Relaxed structures: Sr3Pt on amorphous HfSiO4

The learned potential PET-MAD made the oxide and the electrode by melting and quenching. DFT then relaxed the atoms toward forces of 0.1 eV/Å.

A periodic stack of oxide and electrode (Hf19O76Pt7Si19Sr19), relaxed in r2SCAN:
140
Lattice="10.5 0 0 0 10.5 0 0 0 24.3202" pbc="T T T"
O 8.972 8.681 0.142
O 4.103 0.519 0.247
O 6.358 1.486 0.184
Hf 5.905 3.593 0.204
O 9.301 1.121 0.296
Si 4.038 5.944 0.305
O 6.096 9.401 0.704
O 5.326 6.838 0.765
Hf 2.196 0.249 1.016
O 4.136 4.291 1.047
O 2.536 8.692 0.958
Si 5.519 0.385 1.07
O 9.227 6.415 1.274
O 2.903 6.19 1.582
Si 5.794 8.074 1.645
O 0.694 4.224 1.67
Si 9.396 1.058 1.9
O 6.682 4.158 2.14
Hf 9.397 4.494 2.177
O 0.381 0.429 2.292
O 2.405 1.975 2.401
Hf 2.57 3.972 2.369
O 7.142 7.748 2.439
Hf 8.89 8.465 2.351
O 8.391 10.387 2.403
O 5.417 0.662 2.622
O 9.107 2.494 2.589
O 4.65 8.479 2.694
Hf 2.638 7.779 2.815
O 0.545 8.018 3.129
O 2.758 9.891 3.147
Si 5.857 4.413 3.541
O 4.421 3.591 3.662
O 5.55 6.001 3.778
O 9.588 5.26 3.965
Hf 1.612 0.846 4.063
O 1.91 4.562 4.126
Hf 4.728 10.157 4.198
O 8.936 8.588 4.408
O 3.283 7.125 4.601
Si 0.026 8.429 4.643
O 6.551 3.761 4.888
Si 4.851 6.888 5
O 3.368 0.999 5.053
O 0.795 2.355 5.101
O 5.424 8.444 5.172
O 0.771 9.756 5.179
O 5.877 0.942 5.257
Sr 8.278 1.67 5.468
Hf 4.717 2.607 5.543
Si 1.558 3.759 5.478
Si 9.884 5.709 5.499
O 0.202 7.16 5.656
O 2.914 3.524 6.33
O 0.406 4.667 6.273
O 8.489 5.881 6.277
O 5.254 6.066 6.345
Sr 7.429 8.236 6.559
Hf 6.918 4.727 7.041
O 5.492 3.219 7.264
Sr 0.894 9.044 7.734
Pt 8.731 10.324 8.121
Sr 3.923 4.934 8.389
Sr 10.001 4.509 8.771
Sr 6.975 1.992 9.228
Pt 6.875 5.312 9.478
Pt 10.426 10.077 10.271
Sr 7.832 8.3 10.36
Pt 10.264 2.283 10.708
Sr 2.541 0.887 11.017
Sr 1.19 7.58 11.496
Sr 8.231 4.243 12.116
Sr 4.744 6.004 12.705
Sr 9.803 0.401 13.017
Sr 1.275 3.752 12.999
Sr 5.626 1.409 13.639
Pt 2.066 6.437 14.146
Pt 8.372 2.575 14.505
Pt 2.738 1.445 14.608
Sr 9.711 6.955 14.996
Sr 3.001 9.06 15.332
Sr 10.495 1.546 16.422
Sr 6.811 4.075 16.414
Sr 2.488 4.756 16.621
Si 3.565 1.812 16.737
O 4.473 3.304 17.272
O 2.129 2.257 17.601
O 3.592 8.928 17.83
O 4.289 1.031 18.165
O 2.076 6.651 18.424
Si 3.413 7.575 18.633
O 4.675 6.542 18.658
O 7.033 2.902 18.786
O 10.048 2.055 18.938
Hf 5.057 2.726 19.153
O 1.229 4.333 19.164
Hf 1.497 2.308 19.508
Si 1.326 5.825 19.669
Hf 4.06 10.177 19.668
O 7.967 0.265 19.899
O 7.057 6.245 19.853
O 5.813 9.125 19.938
O 2.093 0.356 19.988
Hf 8.419 2.168 19.984
Si 5.49 6.117 20.014
O 10.429 6.496 20.031
O 3.257 8.2 20.147
O 5.214 4.523 20.24
O 3.298 2.965 20.355
O 5.359 1.224 20.532
Si 7.202 9.537 20.62
Hf 8.702 6.424 20.943
O 2.38 5.902 20.981
O 8.231 8.351 20.969
O 8.654 4.161 21.187
O 4.715 6.691 21.361
O 0.886 2.12 21.527
Si 3.143 7.292 21.607
Hf 3.844 4.269 21.852
O 3.723 10.286 21.892
O 1.898 8.339 22.047
Hf 1.595 0.062 22.06
O 10.184 10.107 22.134
O 8.357 1.89 22.155
O 6.867 10.111 22.21
Hf 5.225 0.837 22.516
Si 8.706 3.429 22.658
O 4.937 2.791 22.762
O 8.947 6.432 22.898
Si 1.083 2.845 22.978
O 2.243 3.94 22.983
Hf 8.684 10.412 23.219
O 10.167 3.517 23.376
O 4.919 5.145 23.393
O 3.195 7.014 23.404
O 1.579 1.482 23.765
O 7.679 3.989 23.767
Si 1.883 8.358 23.777
O 0.669 7.302 24.09
Si 9.58 7.147 24.168

A periodic stack of oxide and electrode (Hf19O76Pt7Si19Sr19), relaxed in r2SCAN:
140
Lattice="10.5 0 0 0 10.5 0 0 0 24.4483" pbc="T T T"
Hf 1.555 9.05 0.04
O 1.418 3.112 0.14
O 10.158 8.51 0.078
O 3.587 9.732 0.228
Si 8.631 8.757 0.437
O 5.468 7.718 0.576
O 8.171 10.331 0.562
Hf 7.248 4.122 0.698
O 1.155 0.284 0.794
O 3.781 1.491 1.049
Hf 10.372 4.528 0.965
O 2.484 7.694 1.425
O 6.93 2.089 1.485
Hf 1.806 1.873 1.661
Si 7.343 0.517 1.753
O 8.262 8.053 1.841
Hf 4.485 8.814 1.827
O 8.48 5.168 1.939
O 5.858 10.407 2.144
O 0.287 6.276 2.199
O 0.138 3.019 2.373
O 5.66 4.198 2.388
Hf 4.995 2.251 2.537
Si 1.461 7.302 2.63
O 0.75 8.758 3.014
O 8.346 0.449 3.071
O 3.083 2.79 3.06
Hf 8.873 6.773 3.218
O 4.664 7.396 3.335
O 3.236 9.629 3.324
O 1.183 0.866 3.552
Si 1.693 9.854 3.825
Hf 5.441 5.544 3.984
O 2.107 6.783 4.014
Hf 10.156 2.269 4.189
O 7.208 6.512 4.205
O 5.084 1.845 4.457
O 8.38 3.071 4.497
Si 8.469 10.183 4.519
O 8.819 8.592 4.604
O 3.685 4.817 4.782
O 9.893 5.831 4.872
O 1.029 3.343 5.127
Hf 3.599 8.054 5.066
Hf 3.069 2.93 5.168
O 6.994 10.127 5.224
O 9.566 0.581 5.309
O 1.882 9.385 5.352
O 6.185 4.325 5.501
Hf 1.632 5.502 5.724
O 5.228 6.884 5.747
Si 7.493 3.442 5.8
Hf 6.824 8.1 5.876
O 4.771 9.376 6.094
Hf 5.459 0.801 6.191
Si 9.305 5.711 6.419
O 7.033 2.119 6.638
O 2.711 6.986 6.576
O 3.705 1.736 6.662
O 8.526 4.312 6.754
O 8.376 6.989 6.829
Sr 0.155 8.574 6.765
O 0.231 5.828 7.197
Sr 4.685 5.215 7.423
Sr 8.611 1.256 8.378
Sr 3.862 8.826 8.569
Sr 2.464 1.897 8.794
Pt 0.625 9.944 9.29
Sr 7.991 7.815 9.358
Sr 1.241 7.404 11.025
Pt 2.723 10.236 11.075
Sr 5.822 10.212 11.893
Sr 10.039 0.146 12.026
Pt 7.99 7.875 12.294
Sr 9.106 4.877 12.614
Sr 5.331 6.309 12.584
Sr 2.847 2.452 12.721
Pt 10.399 7.785 13.66
Pt 0.25 2.605 14.102
Sr 2.612 9.193 14.155
Pt 10.36 10.392 14.873
Sr 1.494 5.468 15.047
Sr 8.144 1.902 15.242
Sr 7.865 8.22 15.328
Pt 4.656 7.272 15.448
Sr 4.957 4.507 16.463
Sr 1.525 1.711 16.737
O 2.62 4.182 17.098
O 0.187 4.941 17.36
O 8.253 3.794 17.822
O 8.395 6.421 17.782
O 7.919 9.251 17.794
Si 9.235 5.08 18.101
Sr 3.888 8.666 18.074
Si 1.591 4.615 18.23
O 5.7 0.08 18.308
O 5.788 2.944 18.451
O 7.967 1.394 18.662
Si 7.263 10.437 18.687
Si 7.361 2.908 18.887
O 2.042 5.936 19.045
Hf 7.573 7.716 19.078
O 1.275 3.333 19.195
Hf 4.591 1.447 19.295
O 9.678 5.051 19.648
O 5.662 7.355 19.709
O 2.025 8.387 19.927
O 7.334 9.67 20.16
O 7.584 3.437 20.384
Si 2.013 6.851 20.408
O 8.792 7.327 20.522
O 4.238 9.853 20.52
O 3.387 2.609 20.587
Si 1.726 2.667 20.632
O 1.099 1.193 20.75
O 5.739 1.389 21.03
Si 9.627 6.006 20.956
O 3.495 6.506 21.097
Si 5.115 6.637 21.08
Hf 2.292 10.134 21.108
O 5.958 5.262 21.222
O 0.682 6.411 21.266
Hf 5.863 9.967 21.612
Si 7.256 4.343 21.703
O 1.269 3.606 21.878
O 8.631 5.198 21.985
O 5.624 7.62 22.323
Hf 4.706 2.688 22.421
O 3.312 0.854 22.605
O 1.721 9.02 22.563
O 6.618 3.412 22.887
O 3.466 4.063 23.18
Si 1.854 4.109 23.332
O 5.663 10.37 23.489
O 7.72 8.149 23.661
Si 6.381 7.254 23.815
O 1.018 5.369 23.924
Si 4.258 0.684 24.005
O 6.688 5.703 24.046
O 8.973 3.661 24.406
